Relaxed structures from a DFT study of an O vacancy in amorphous In-Zn oxide (In:Zn = 1:2)

They can include metastable forms and reference structures, such as a clean host or a free molecule. Learned potentials proposed many of the starting structures, and made any amorphous part.

A periodic cell (In24O83Zn48), relaxed in r2SCAN:
155
Lattice="12.5277 0 0 0 12.5277 0 0 0 12.5277" pbc="T T T"
Zn 0.164 5.404 0.049
Zn 10.688 7.683 0.01
In 5.216 1.015 0.137
O 2.224 6.9 0.295
O 10.623 11.744 0.259
Zn 9.965 2.286 0.431
O 5.428 3.259 0.446
Zn 4.171 7.649 0.449
O 9.329 6.437 0.514
O 6.851 8.232 0.614
O 1.231 12.21 0.689
O 7.194 1.067 0.867
O 11.514 9.129 0.874
O 8.826 3.772 1.032
In 2.88 2.842 1.092
O 7.67 10.842 1.22
Zn 5.172 5.187 1.28
Zn 12.084 0.196 1.396
In 0.986 9.656 1.631
In 7.035 3.076 1.845
O 3.082 10.402 1.758
O 3.965 1.122 1.942
O 11.029 1.685 1.91
Zn 12.265 3.33 1.897
Zn 10.404 10.547 1.893
O 0.133 5.361 2
Zn 7.765 9.017 2.121
O 3.533 4.578 2.16
Zn 8.791 5.514 2.17
Zn 2.487 12.309 2.173
O 1.294 2.204 2.269
O 6.773 5.379 2.395
In 2.14 6.253 2.372
O 4.179 7.372 2.359
O 12.234 11.032 2.637
In 7.63 12.511 2.612
O 1.688 8.298 3.055
O 9.448 9.28 3.056
Zn 3.582 9.066 3.163
O 8.246 2.007 3.286
O 9.558 12.115 3.273
Zn 5.756 6.819 3.372
O 5.882 12.167 3.613
O 5.766 2.951 3.727
O 9.876 5.866 3.709
O 6.59 8.582 3.659
In 10.285 1.62 3.9
Zn 10.298 7.825 3.925
In 4.541 1.207 4.001
Zn 4.19 4.227 3.979
O 11.917 3.224 4.08
In 12.045 5.403 4.075
O 1.97 12.47 4.113
O 1.663 5.474 4.279
Zn 5.909 10.423 4.336
In 1.142 1.974 4.374
Zn 9.323 10.689 4.527
In 12.484 11.334 4.631
O 3.18 2.739 4.767
O 11.938 7.453 4.85
O 4.611 5.911 4.937
Zn 1.132 8.316 4.918
In 7.524 2.966 5.006
O 4.223 9.702 4.959
O 11.734 0.658 5.155
Zn 7.571 8.58 5.319
O 7.591 10.598 5.469
O 1.229 10.11 5.611
O 9.566 2.707 5.655
O 7.505 4.964 5.664
O 9.263 7.855 5.668
In 2.941 11.242 5.727
O 10.754 10.591 5.809
O 4.096 0.429 5.933
Zn 2.651 5.784 5.861
In 9.374 5.771 5.986
O 11.32 5.126 6.127
Zn 11.551 3.163 6.207
O 0.956 2.34 6.504
In 5.935 6.06 6.503
O 1.692 7.339 6.55
O 7.038 1.797 6.625
O 6.433 8.077 6.813
In 3.004 2.537 6.897
Zn 12.292 6.839 6.863
Zn 10.188 9.054 6.895
Zn 11.096 12.26 6.92
Zn 4.749 9.054 6.958
Zn 5.528 0.663 7.184
O 2.912 4.662 7.442
In 7.928 11.31 7.411
Zn 9.152 1.986 7.499
O 3.381 10.305 7.616
O 9.427 0.088 7.774
Zn 6.452 3.247 7.94
O 4.777 2.329 8
O 11.096 2.427 8.027
Zn 2.35 8.353 8
O 0.195 11.901 8.014
O 8.931 6.418 8.116
O 11.494 8.384 8.101
O 8.745 9.583 8.216
O 6.034 5.124 8.296
O 4.191 7.569 8.26
O 6.101 11.707 8.257
Zn 7.674 7.931 8.446
In 0.443 1.469 8.534
O 12.259 5.802 8.534
O 2.547 1.098 8.641
Zn 12.219 10.109 8.741
Zn 1.492 5.088 8.838
Zn 4.134 5.496 8.819
O 8.137 3.015 8.899
Zn 11.421 4.043 9.04
In 2.431 11.312 9.239
Zn 8.335 4.94 9.254
O 1.404 9.271 9.38
O 0.774 3.397 9.491
In 10.777 6.92 9.536
In 3.928 2.122 9.92
O 2.472 6.371 9.985
Zn 4.83 8.013 9.996
O 6.737 8.152 10.15
Zn 9.218 9.92 10.11
Zn 6.151 12.029 10.126
O 10.156 4.95 10.173
O 11.02 10.772 10.209
O 4.172 4.134 10.294
Zn 7.865 1.961 10.455
O 5.984 1.423 10.6
O 0.089 1.041 10.731
O 9.539 8.105 10.846
Zn 10.908 0.137 10.858
O 7.761 11.054 10.897
O 7.566 5.063 11.07
In 1.431 7.885 11.054
Zn 0.372 2.931 11.329
Zn 5.804 4.41 11.296
O 9.337 1.229 11.412
O 12.124 6.868 11.39
Zn 1.748 0.198 11.46
Zn 3.037 5.308 11.573
O 4.346 8.985 11.598
In 7.748 7.06 11.674
O 3.232 1.538 11.821
O 5.017 11.574 11.835
Zn 11.878 10.316 11.873
Zn 9.659 4.724 12.013
O 4.896 6.044 12.1
O 1.319 9.738 12.066
In 6.363 9.957 12.123
Zn 3.24 10.532 12.234
O 1.709 4.051 12.304
Zn 8.616 12.094 12.404
O 11.473 3.675 12.482

A periodic cell (In24O83Zn48), relaxed in HSE06:
155
Lattice="12.5277 0 0 0 12.5277 0 0 0 12.5277" pbc="T T T"
In 5.213 1.031 0.14
Zn 0.188 5.408 0.068
O 2.193 6.896 0.308
O 10.627 11.742 0.27
Zn 9.972 2.296 0.444
O 5.449 3.266 0.446
Zn 4.132 7.631 0.441
O 9.331 6.445 0.508
O 6.901 8.257 0.594
O 1.247 12.236 0.672
O 7.177 1.072 0.88
O 11.519 9.122 0.878
O 8.815 3.774 1.015
In 2.871 2.836 1.1
O 7.671 10.86 1.24
Zn 5.162 5.169 1.289
Zn 12.092 0.188 1.39
In 0.982 9.63 1.639
In 7.041 3.076 1.839
O 3.057 10.399 1.779
O 3.966 1.13 1.947
O 11.041 1.683 1.915
Zn 12.274 3.329 1.911
Zn 10.421 10.542 1.903
O 0.143 5.357 2.017
Zn 7.775 9.031 2.133
O 3.523 4.563 2.168
Zn 8.789 5.512 2.159
Zn 2.477 12.316 2.178
O 1.308 2.212 2.288
O 6.768 5.377 2.395
In 2.141 6.241 2.384
O 4.17 7.368 2.357
In 7.635 0.003 2.614
O 12.253 11.025 2.634
O 1.678 8.28 3.054
O 9.459 9.287 3.067
Zn 3.565 9.055 3.168
O 8.261 2.023 3.27
O 9.546 12.128 3.283
Zn 5.756 6.829 3.354
O 5.899 12.175 3.605
O 5.781 2.935 3.722
O 9.888 5.866 3.695
O 6.593 8.587 3.656
In 10.294 1.611 3.892
Zn 10.296 7.816 3.927
In 4.553 1.205 3.998
Zn 4.202 4.207 3.979
O 11.933 3.22 4.084
In 12.05 5.398 4.083
O 1.964 12.482 4.12
O 1.66 5.485 4.286
Zn 5.913 10.438 4.344
In 1.16 1.978 4.383
Zn 9.327 10.699 4.533
In 12.492 11.35 4.619
O 3.199 2.726 4.796
O 4.621 5.893 4.938
O 11.934 7.44 4.86
Zn 1.118 8.315 4.922
In 7.54 2.951 4.993
O 4.23 9.699 4.957
O 11.735 0.653 5.143
Zn 7.562 8.587 5.325
O 7.594 10.597 5.481
O 9.567 2.667 5.638
O 7.543 4.946 5.636
O 1.239 10.123 5.564
O 9.255 7.852 5.665
In 2.946 11.233 5.719
O 10.77 10.589 5.798
O 4.127 0.381 5.896
Zn 2.656 5.801 5.863
In 9.386 5.779 5.974
O 11.309 5.113 6.115
Zn 11.544 3.146 6.191
O 0.963 2.331 6.5
In 5.976 6.025 6.459
O 7.024 1.815 6.608
O 1.694 7.351 6.557
O 6.414 8.038 6.792
In 2.989 2.566 6.918
Zn 12.291 6.843 6.858
Zn 4.716 9.015 6.939
Zn 10.187 9.057 6.887
Zn 11.094 12.26 6.911
Zn 5.522 0.665 7.172
O 2.891 4.672 7.446
In 7.921 11.302 7.417
Zn 9.147 1.976 7.491
O 3.364 10.307 7.608
O 9.412 0.077 7.748
Zn 6.443 3.235 7.934
O 4.763 2.32 7.994
O 11.097 2.418 8.014
Zn 2.338 8.341 8.033
O 0.178 11.913 8.03
O 8.931 6.397 8.095
O 11.479 8.389 8.107
O 6.014 5.112 8.245
O 8.734 9.58 8.207
O 4.18 7.592 8.3
O 6.121 11.733 8.268
Zn 7.675 7.91 8.417
In 0.441 1.476 8.537
O 12.242 5.807 8.519
O 2.538 1.144 8.652
Zn 1.472 5.094 8.846
Zn 4.133 5.508 8.798
Zn 12.212 10.113 8.766
O 8.129 3.006 8.897
Zn 11.406 4.045 9.018
In 2.43 11.303 9.235
Zn 8.337 4.932 9.258
O 1.389 9.267 9.403
O 0.743 3.407 9.49
In 10.774 6.914 9.525
In 3.938 2.131 9.919
O 2.443 6.374 9.997
Zn 4.862 8.055 10.012
O 6.76 8.122 10.123
Zn 9.207 9.908 10.104
Zn 6.15 12.026 10.142
O 10.153 4.955 10.165
O 11.008 10.77 10.23
O 4.181 4.139 10.273
Zn 7.867 1.956 10.457
O 5.983 1.421 10.605
O 0.079 1.054 10.726
O 9.555 8.096 10.83
Zn 10.907 0.139 10.858
O 7.749 11.037 10.918
O 7.554 5.098 11.057
In 1.412 7.88 11.065
Zn 0.358 2.944 11.326
Zn 5.798 4.434 11.302
Zn 1.753 0.236 11.446
O 9.335 1.225 11.425
O 12.124 6.858 11.389
Zn 3.03 5.296 11.557
O 4.378 9 11.631
In 7.77 7.081 11.659
O 3.251 1.561 11.821
Zn 11.886 10.325 11.89
O 5.018 11.587 11.864
Zn 9.675 4.743 12.014
O 4.862 6.029 12.119
O 1.32 9.723 12.086
In 6.36 9.991 12.182
O 1.716 4.039 12.31
Zn 3.24 10.523 12.265
Zn 8.623 12.087 12.406
O 11.473 3.685 12.491
Zn 10.696 7.681 12.525

A periodic cell (In24O83Zn48), relaxed in r2SCAN:
155
Lattice="12.5277 0 0 0 12.5277 0 0 0 12.5277" pbc="T T T"
In 5.294 0.973 0.176
Zn 10.328 2.536 0.164
O 10.737 11.806 0.235
O 1.916 6.639 0.311
O 5.524 3.203 0.488
O 9.143 6.6 0.536
Zn 4.56 7.749 0.506
O 6.582 8.381 0.555
O 1.347 12.409 0.694
O 7.336 1.051 0.803
O 11.458 9.093 0.925
O 8.975 3.803 0.951
O 7.957 10.821 1.138
In 2.859 2.705 1.156
Zn 12.142 0.234 1.368
Zn 5.101 5.051 1.408
In 0.943 9.529 1.707
O 11.122 1.822 1.797
In 7.181 3.078 1.829
O 3.045 10.345 1.824
O 3.991 1.059 1.943
O 0.029 5.208 1.927
Zn 10.393 10.565 1.862
Zn 12.383 3.308 2.121
Zn 8.772 5.589 2.177
Zn 7.642 9.045 2.162
O 3.485 4.438 2.266
O 4.16 7.3 2.343
Zn 2.478 12.239 2.27
O 6.803 5.272 2.368
In 2.143 6.192 2.368
O 1.355 2.143 2.455
O 12.279 11.047 2.604
In 7.787 12.511 2.554
O 9.375 9.336 3.026
O 1.715 8.22 3.115
Zn 3.614 9.002 3.237
O 8.339 2.054 3.312
O 5.955 12.097 3.256
O 9.672 12.163 3.29
Zn 5.725 6.679 3.404
O 6.608 8.354 3.608
O 5.823 2.913 3.707
O 9.839 5.882 3.716
In 10.364 1.689 3.901
Zn 10.244 7.883 3.861
In 4.685 1.141 3.953
Zn 4.177 4.072 4.075
In 11.993 5.44 4.062
O 11.896 3.244 4.155
O 1.965 12.427 4.217
O 1.616 5.413 4.262
In 1.137 1.902 4.52
Zn 9.262 10.691 4.497
In 12.483 11.281 4.626
O 11.902 7.481 4.66
Zn 5.696 10.846 4.673
O 3.282 2.529 4.954
O 4.592 5.813 4.953
Zn 1.058 8.299 4.978
O 4.197 9.653 4.987
O 11.767 0.637 5.138
In 7.561 2.965 5.054
Zn 7.475 8.638 5.254
O 7.523 10.66 5.456
O 7.52 4.986 5.604
O 9.216 7.955 5.617
O 4.638 12.369 5.603
O 1.199 10.078 5.68
O 10.71 10.55 5.742
O 9.6 2.69 5.784
Zn 2.633 5.78 5.821
In 9.333 5.896 5.969
In 2.823 11.354 5.968
O 11.287 5.236 6.163
Zn 11.514 3.308 6.414
O 0.843 2.503 6.541
In 5.95 6.016 6.501
O 6.791 1.853 6.583
O 1.607 7.263 6.6
O 6.43 8.04 6.797
Zn 4.701 8.936 6.805
Zn 10.913 12.227 6.811
Zn 10.239 9.014 6.876
In 2.879 2.622 7.055
Zn 12.358 6.612 7.091
Zn 5.379 0.605 7.18
O 2.957 4.718 7.424
In 7.861 11.335 7.415
O 2.438 0.36 7.601
O 9.316 0.167 7.725
Zn 9.255 2.082 7.654
O 3.419 10.121 7.659
Zn 6.314 3.123 7.99
Zn 2.34 8.309 8.014
O 12.392 11.801 7.958
O 8.835 6.497 8.065
O 11.509 8.226 8.095
O 4.599 2.134 8.157
O 8.789 9.642 8.177
In 0.503 1.229 8.348
O 11.208 2.468 8.293
O 6.042 5.031 8.273
O 4.196 7.501 8.25
O 6.038 11.682 8.277
Zn 7.65 8.047 8.422
O 12.242 5.421 8.748
Zn 12.238 10.029 8.748
O 8.07 3.033 8.914
Zn 1.528 4.868 8.913
Zn 4.129 5.567 8.854
Zn 8.091 5.029 9.139
In 2.594 11.259 9.21
O 1.818 2.844 9.289
O 1.421 9.282 9.401
Zn 11.233 3.858 9.631
In 10.774 6.867 9.577
Zn 4.756 8.191 9.939
O 2.393 6.284 9.997
In 3.836 2.293 10.065
O 6.655 8.436 10.147
Zn 9.27 9.984 10.06
Zn 6.153 12.128 10.091
O 9.858 5.077 10.172
O 11.069 10.727 10.232
O 4.267 4.255 10.328
Zn 7.92 1.935 10.469
O 0.277 0.914 10.551
Zn 11.036 0.128 10.743
O 6.04 1.454 10.664
O 9.468 8.162 10.819
O 7.9 11.275 10.81
O 7.417 5.284 11.025
Zn 0.792 2.724 11.121
In 1.544 7.912 11.12
O 9.532 1.333 11.293
O 12.086 6.939 11.341
Zn 1.867 0.022 11.423
Zn 5.803 4.431 11.441
O 3.808 8.72 11.506
Zn 3.049 5.357 11.649
In 7.657 7.257 11.626
O 11.67 3.655 11.658
O 3.322 1.432 11.842
O 5.053 11.478 11.848
Zn 9.228 4.88 11.934
Zn 11.873 10.282 11.917
In 6.647 10.176 12.089
O 1.261 9.767 12.157
O 1.84 3.875 12.266
O 4.847 5.996 12.285
Zn 3.275 10.423 12.366
Zn 8.803 12.282 12.351
Zn 0.222 5.341 12.467
Zn 10.658 7.668 12.509

A periodic cell (In24O83Zn48), relaxed in HSE06:
155
Lattice="12.5277 0 0 0 12.5277 0 0 0 12.5277" pbc="T T T"
In 5.297 1.011 0.168
Zn 10.338 2.55 0.159
O 10.734 11.809 0.249
O 1.908 6.631 0.317
O 5.577 3.208 0.471
O 9.123 6.629 0.531
Zn 4.582 7.733 0.505
O 6.602 8.405 0.529
O 1.35 12.422 0.689
O 7.332 1.035 0.818
O 8.974 3.811 0.925
O 11.458 9.095 0.93
In 2.838 2.698 1.168
O 7.975 10.831 1.213
Zn 12.142 0.235 1.369
Zn 5.104 5.012 1.404
In 0.935 9.531 1.708
O 11.124 1.828 1.799
In 7.203 3.082 1.822
O 3.028 10.348 1.83
O 3.996 1.077 1.94
O 0.031 5.204 1.94
Zn 10.398 10.566 1.873
Zn 12.386 3.305 2.144
Zn 8.771 5.596 2.168
Zn 7.684 9.013 2.176
O 3.482 4.424 2.263
O 4.152 7.303 2.345
Zn 2.479 12.246 2.267
O 6.804 5.254 2.365
In 2.149 6.191 2.363
O 1.357 2.141 2.473
In 7.785 0.01 2.581
O 12.285 11.045 2.61
O 9.407 9.334 3.047
O 1.694 8.216 3.1
Zn 3.594 9.004 3.235
O 8.352 2.076 3.302
O 5.962 12.122 3.277
O 9.655 12.185 3.319
Zn 5.715 6.668 3.393
O 6.643 8.31 3.595
O 5.831 2.896 3.703
O 9.861 5.89 3.697
In 10.37 1.688 3.903
Zn 10.264 7.876 3.888
In 4.681 1.149 3.952
Zn 4.186 4.059 4.068
In 12.003 5.437 4.066
O 11.903 3.237 4.166
O 1.967 12.434 4.22
O 1.62 5.437 4.252
In 1.141 1.889 4.528
Zn 9.27 10.694 4.506
In 12.484 11.29 4.622
O 11.905 7.459 4.728
Zn 5.691 10.87 4.687
O 3.283 2.526 4.961
In 7.565 2.947 5.048
O 4.604 5.792 4.957
Zn 1.064 8.298 4.977
O 4.208 9.652 4.979
O 11.773 0.633 5.129
Zn 7.468 8.634 5.253
O 7.521 10.651 5.462
O 7.55 4.964 5.571
O 9.209 7.945 5.621
O 1.211 10.092 5.642
O 4.62 12.38 5.6
O 10.723 10.546 5.744
O 9.595 2.655 5.771
Zn 2.637 5.79 5.82
In 9.342 5.891 5.952
In 2.82 11.358 5.97
O 11.276 5.215 6.151
Zn 11.515 3.291 6.403
O 0.853 2.483 6.541
In 5.993 5.984 6.465
O 6.761 1.866 6.565
O 1.61 7.267 6.604
O 6.405 8.004 6.765
Zn 4.672 8.905 6.793
Zn 10.913 12.218 6.812
Zn 10.225 9.012 6.878
In 2.875 2.623 7.052
Zn 12.333 6.633 7.052
Zn 5.369 0.605 7.184
O 2.939 4.709 7.418
In 7.855 11.322 7.412
O 2.426 0.35 7.601
Zn 9.261 2.071 7.648
O 9.297 0.155 7.7
O 3.409 10.127 7.651
Zn 6.305 3.111 7.991
O 8.815 6.465 8.019
Zn 2.328 8.3 8.037
O 12.372 11.815 7.986
O 11.493 8.229 8.104
O 4.576 2.129 8.165
O 6.024 5.018 8.231
O 8.771 9.639 8.175
O 11.214 2.464 8.287
O 4.177 7.515 8.267
O 6.06 11.702 8.286
In 0.511 1.229 8.35
Zn 7.645 8.018 8.379
O 12.236 5.437 8.729
Zn 4.13 5.57 8.825
Zn 12.231 10.035 8.776
O 8.07 3.028 8.904
Zn 1.522 4.886 8.898
Zn 8.098 5.026 9.131
In 2.599 11.254 9.203
O 1.812 2.848 9.289
O 1.414 9.281 9.418
Zn 11.227 3.874 9.611
In 10.804 6.868 9.585
Zn 4.772 8.206 9.948
O 2.378 6.286 10.007
In 3.818 2.318 10.062
O 6.668 8.372 10.084
Zn 9.246 9.973 10.062
Zn 6.154 12.103 10.114
O 9.861 5.099 10.165
O 11.048 10.727 10.248
O 4.276 4.264 10.311
O 0.273 0.924 10.544
Zn 7.922 1.932 10.46
Zn 11.037 0.131 10.725
O 6.051 1.439 10.665
O 9.488 8.157 10.806
O 7.881 11.244 10.869
O 7.416 5.323 11.007
Zn 0.786 2.736 11.115
In 1.546 7.907 11.133
O 9.535 1.332 11.29
O 12.091 6.943 11.347
Zn 1.87 0.055 11.419
Zn 5.807 4.462 11.427
O 3.812 8.715 11.518
O 11.672 3.667 11.646
Zn 3.044 5.353 11.643
In 7.671 7.298 11.589
O 3.336 1.46 11.837
Zn 9.206 4.92 11.925
Zn 11.867 10.288 11.928
O 5.047 11.498 11.887
O 1.254 9.752 12.169
In 6.639 10.257 12.224
O 1.847 3.863 12.276
O 4.832 5.978 12.302
Zn 3.263 10.404 12.377
Zn 8.816 12.299 12.366
Zn 0.229 5.337 12.479
Zn 10.659 7.672 12.507
